Relaxed surfaces of La3Ru2Ga2 (P21/m)

Miller indices refer to the conventional cell with roughly a = 5.8 Å, b = 13.9 Å, c = 12.4 Å, beta = 97.5°. A slab's termination, or an adsorbate's site, needn't be the most stable one. Unless it was free, the lattice is the bulk crystal's, which may come from another functional.

A (100) slab with H added as an adsorbate (24 Ga, 1 H, 36 La and 24 Ru atoms), relaxed in RPBE with the first 43 atoms held:
85
Lattice="12.6198 0 0 0 13.8512 0 0 0 27.2649" pbc="T T F"
La 1.608 0.599 6.775
La 1.608 6.327 6.775
Ga 1.932 10.388 6.89
Ga 7.203 3.463 7.63
La 7.239 7.916 7.551
La 7.239 12.861 7.551
Ga 9.536 10.388 7.739
La 10.04 1.136 8.083
La 10.04 5.79 8.083
Ru 2.086 8.202 8.117
Ru 2.086 12.575 8.117
La 4.048 3.463 8.381
Ga 4.346 0.035 8.544
Ga 4.346 6.891 8.544
Ru 6.772 1.184 8.637
Ru 6.772 5.741 8.637
La 4.496 10.388 8.605
Ru 10.196 8.181 9.016
Ru 10.196 12.596 9.016
La 12.364 10.388 9.078
La 0.215 3.463 9.518
Ga 0.015 7.008 9.48
Ga 0.015 13.769 9.48
Ru 2.313 1.31 9.631
Ru 2.313 5.615 9.631
Ru 5.923 8.191 10.301
Ru 5.923 12.586 10.301
La 7.994 10.388 10.427
La 8.479 3.463 10.459
Ga 8.297 6.969 10.479
Ga 8.297 13.808 10.479
Ru 10.666 1.139 10.841
Ru 10.666 5.786 10.841
La 2.664 8.242 11.087
La 2.664 12.535 11.087
Ga 2.814 3.463 11.183
La 5.254 1.335 11.308
La 5.254 5.591 11.308
Ga 5.026 10.388 11.591
La 10.96 8.3 12.108
La 10.96 12.476 12.108
Ga 11.092 3.463 12.229
Ga 0.7 10.388 12.536
La 0.858 1.353 12.621
La 0.857 5.572 12.621
Ga 6.707 3.462 13.211
La 6.523 8.238 13.524
La 6.533 12.537 13.524
Ga 8.936 10.386 13.552
La 9.086 1.302 13.738
La 9.08 5.628 13.731
Ru 1.123 8.099 13.962
Ru 1.134 12.69 13.951
La 3.383 10.388 14.244
Ga 3.456 0.085 14.349
Ga 3.441 6.837 14.347
La 3.745 3.464 14.401
Ru 5.877 1.303 14.582
Ru 5.863 5.609 14.585
Ru 9.403 8.22 14.959
Ru 9.422 12.538 14.968
Ga 11.768 7.01 15.245
La 11.592 10.398 15.226
Ga 11.782 13.775 15.24
La 12 3.473 15.405
Ru 1.415 5.715 15.947
Ru 1.438 1.194 15.957
Ru 5.031 8.072 16.128
Ru 5.047 12.694 16.128
La 7.167 3.468 16.219
Ga 7.488 6.975 16.321
Ga 7.503 13.791 16.323
La 8.007 10.376 16.471
Ru 9.906 1.104 16.589
Ru 9.896 5.817 16.595
La 1.82 8.344 16.653
La 1.832 12.44 16.659
Ga 4.795 10.385 17.047
Ga 1.949 3.458 17.109
H 0.442 10.395 17.19
La 4.442 0.965 17.271
La 4.42 5.959 17.275
Ga 9.872 3.46 17.574
La 11.732 1.034 18.211
La 11.723 5.891 18.214

A (100) slab with H added as an adsorbate (24 Ga, 1 H, 36 La and 24 Ru atoms), relaxed in RPBE with the first 43 atoms held:
85
Lattice="12.6198 0 0 0 13.8512 0 0 0 27.2649" pbc="T T F"
La 1.608 0.599 6.775
La 1.608 6.327 6.775
Ga 1.932 10.388 6.89
Ga 7.203 3.463 7.63
La 7.239 7.916 7.551
La 7.239 12.861 7.551
Ga 9.536 10.388 7.739
La 10.04 1.136 8.083
La 10.04 5.79 8.083
Ru 2.086 8.202 8.117
Ru 2.086 12.575 8.117
La 4.048 3.463 8.381
Ga 4.346 0.035 8.544
Ga 4.346 6.891 8.544
Ru 6.772 1.184 8.637
Ru 6.772 5.741 8.637
La 4.496 10.388 8.605
Ru 10.196 8.181 9.016
Ru 10.196 12.596 9.016
La 12.364 10.388 9.078
La 0.215 3.463 9.518
Ga 0.015 7.008 9.48
Ga 0.015 13.769 9.48
Ru 2.313 1.31 9.631
Ru 2.313 5.615 9.631
Ru 5.923 8.191 10.301
Ru 5.923 12.586 10.301
La 7.994 10.388 10.427
La 8.479 3.463 10.459
Ga 8.297 6.969 10.479
Ga 8.297 13.808 10.479
Ru 10.666 1.139 10.841
Ru 10.666 5.786 10.841
La 2.664 8.242 11.087
La 2.664 12.535 11.087
Ga 2.814 3.463 11.183
La 5.254 1.335 11.308
La 5.254 5.591 11.308
Ga 5.026 10.388 11.591
La 10.96 8.3 12.108
La 10.96 12.476 12.108
Ga 11.092 3.463 12.229
Ga 0.7 10.388 12.536
La 0.837 1.369 12.627
La 0.857 5.559 12.661
Ga 6.725 3.468 13.185
La 9.038 1.301 13.516
La 6.527 8.254 13.54
La 6.537 12.475 13.499
La 9.107 5.621 13.667
Ga 8.993 10.431 13.696
Ru 1.122 8.069 13.938
Ru 1.171 12.686 13.868
Ga 3.502 0.06 14.299
La 3.331 10.39 14.301
La 3.794 3.412 14.37
Ga 3.467 6.834 14.35
Ru 5.921 1.244 14.534
Ru 5.868 5.616 14.536
Ru 9.423 8.136 14.995
Ga 11.752 13.837 15.129
Ga 11.782 6.93 15.254
La 11.648 10.332 15.267
La 11.873 3.364 15.532
Ru 9.573 12.333 15.502
Ru 1.539 1.217 15.769
Ru 1.465 5.778 16.001
Ru 5.03 12.655 16.111
La 7.367 3.424 16.163
Ru 5.073 8.056 16.171
Ga 7.511 6.846 16.265
Ga 7.476 13.633 16.286
Ru 9.608 1.295 16.405
Ru 9.902 5.658 16.623
La 8.017 10.087 16.633
La 1.893 8.179 16.728
La 1.781 12.691 16.651
Ga 1.991 3.476 17.023
Ga 4.766 10.368 17.105
H 10.036 11.652 17.057
La 4.542 0.989 17.188
La 4.541 5.873 17.227
Ga 9.94 3.339 17.951
La 10.704 0.054 18.088
La 11.594 5.965 18.273

A (100) slab with CO added as an adsorbate (1 C, 24 Ga, 36 La, 1 O and 24 Ru atoms), relaxed in RPBE with the first 43 atoms held:
86
Lattice="12.6198 0 0 0 13.8512 0 0 0 27.2649" pbc="T T F"
La 1.608 0.599 6.775
La 1.608 6.327 6.775
Ga 1.932 10.388 6.89
Ga 7.203 3.463 7.63
La 7.239 7.916 7.551
La 7.239 12.861 7.551
Ga 9.536 10.388 7.739
La 10.04 1.136 8.083
La 10.04 5.79 8.083
Ru 2.086 8.202 8.117
Ru 2.086 12.575 8.117
La 4.048 3.463 8.381
Ga 4.346 0.035 8.544
Ga 4.346 6.891 8.544
Ru 6.772 1.184 8.637
Ru 6.772 5.741 8.637
La 4.496 10.388 8.605
Ru 10.196 8.181 9.016
Ru 10.196 12.596 9.016
La 12.364 10.388 9.078
La 0.215 3.463 9.518
Ga 0.015 7.008 9.48
Ga 0.015 13.769 9.48
Ru 2.313 1.31 9.631
Ru 2.313 5.615 9.631
Ru 5.923 8.191 10.301
Ru 5.923 12.586 10.301
La 7.994 10.388 10.427
La 8.479 3.463 10.459
Ga 8.297 6.969 10.479
Ga 8.297 13.808 10.479
Ru 10.666 1.139 10.841
Ru 10.666 5.786 10.841
La 2.664 8.242 11.087
La 2.664 12.535 11.087
Ga 2.814 3.463 11.183
La 5.254 1.335 11.308
La 5.254 5.591 11.308
Ga 5.026 10.388 11.591
La 10.96 8.3 12.108
La 10.96 12.476 12.108
Ga 11.092 3.463 12.229
Ga 0.7 10.388 12.536
La 0.862 1.342 12.608
La 0.849 5.559 12.581
Ga 6.719 3.472 13.206
La 6.517 8.267 13.544
La 6.527 12.537 13.531
Ga 8.939 10.396 13.597
La 9.072 1.303 13.704
La 9.112 5.595 13.779
Ru 1.134 8.087 13.938
Ru 1.096 12.678 13.967
Ga 3.455 0.088 14.339
Ga 3.46 6.832 14.311
La 3.348 10.421 14.268
La 3.756 3.451 14.386
Ru 5.883 1.312 14.574
Ru 5.866 5.638 14.552
Ru 9.432 12.56 15.016
Ru 9.45 8.274 15.07
Ga 11.821 6.908 15.191
La 11.554 10.431 15.212
Ga 11.749 13.82 15.257
La 12.057 3.43 15.404
Ru 1.435 1.182 15.939
Ru 1.465 5.709 15.978
Ru 4.978 8.111 16.123
La 7.194 3.462 16.214
Ru 5.057 12.716 16.155
Ga 7.336 6.919 16.319
Ga 7.505 13.823 16.317
Ru 9.843 1.229 16.577
La 1.867 8.288 16.605
La 7.981 10.487 16.634
Ru 9.863 6.058 16.722
La 1.838 12.583 16.684
C 9.524 8.014 17.046
Ga 1.993 3.43 17.138
Ga 4.762 10.41 17.079
La 4.486 0.987 17.279
La 4.385 5.931 17.274
Ga 9.913 3.601 17.588
O 9.517 8.874 17.974
La 11.583 1.045 18.235
La 11.919 5.867 18.243

A (100) slab (24 Ga, 36 La and 24 Ru atoms), relaxed in RPBE with the first 43 atoms held:
84
Lattice="12.6198 0 0 0 13.8512 0 0 0 27.2649" pbc="T T F"
La 1.608 0.599 6.775
La 1.608 6.327 6.775
Ga 1.932 10.388 6.89
Ga 7.203 3.463 7.63
La 7.239 7.916 7.551
La 7.239 12.861 7.551
Ga 9.536 10.388 7.739
La 10.04 1.136 8.083
La 10.04 5.79 8.083
Ru 2.086 8.202 8.117
Ru 2.086 12.575 8.117
La 4.048 3.463 8.381
Ga 4.346 0.035 8.544
Ga 4.346 6.891 8.544
Ru 6.772 1.184 8.637
Ru 6.772 5.741 8.637
La 4.496 10.388 8.605
Ru 10.196 8.181 9.016
Ru 10.196 12.596 9.016
La 12.364 10.388 9.078
La 0.215 3.463 9.518
Ga 0.015 7.008 9.48
Ga 0.015 13.769 9.48
Ru 2.313 1.31 9.631
Ru 2.313 5.615 9.631
Ru 5.923 8.191 10.301
Ru 5.923 12.586 10.301
La 7.994 10.388 10.427
La 8.479 3.463 10.459
Ga 8.297 6.969 10.479
Ga 8.297 13.808 10.479
Ru 10.666 1.139 10.841
Ru 10.666 5.786 10.841
La 2.664 8.242 11.087
La 2.664 12.535 11.087
Ga 2.814 3.463 11.183
La 5.254 1.335 11.308
La 5.254 5.591 11.308
Ga 5.026 10.388 11.591
La 10.96 8.3 12.108
La 10.96 12.476 12.108
Ga 11.092 3.463 12.229
Ga 0.7 10.388 12.536
La 0.856 1.355 12.624
La 0.859 5.568 12.626
Ga 6.716 3.464 13.202
La 6.536 8.25 13.517
Ga 8.948 10.39 13.547
La 6.531 12.528 13.516
La 9.08 1.288 13.71
La 9.082 5.641 13.709
Ru 1.145 8.092 13.937
Ru 1.14 12.689 13.935
Ga 3.473 0.086 14.335
Ga 3.476 6.835 14.332
La 3.36 10.387 14.283
La 3.762 3.463 14.399
Ru 5.888 1.301 14.569
Ru 5.897 5.625 14.572
Ru 9.439 8.23 14.969
Ru 9.433 12.531 14.991
Ga 11.783 6.988 15.228
La 11.556 10.385 15.199
Ga 11.778 13.787 15.23
La 11.936 3.462 15.43
Ru 1.457 1.17 15.94
Ru 1.458 5.749 15.936
Ru 5.056 8.087 16.133
Ru 5.062 12.687 16.132
La 7.24 3.473 16.193
Ga 7.512 7.004 16.314
Ga 7.509 13.787 16.314
La 8.013 10.405 16.486
Ru 9.878 1.129 16.591
Ru 9.883 5.81 16.601
La 1.857 8.22 16.66
La 1.857 12.557 16.666
Ga 1.934 3.461 17.09
Ga 4.79 10.388 17.084
La 4.505 0.986 17.247
La 4.504 5.943 17.252
Ga 9.88 3.468 17.673
La 11.645 0.961 18.226
La 11.656 5.967 18.228
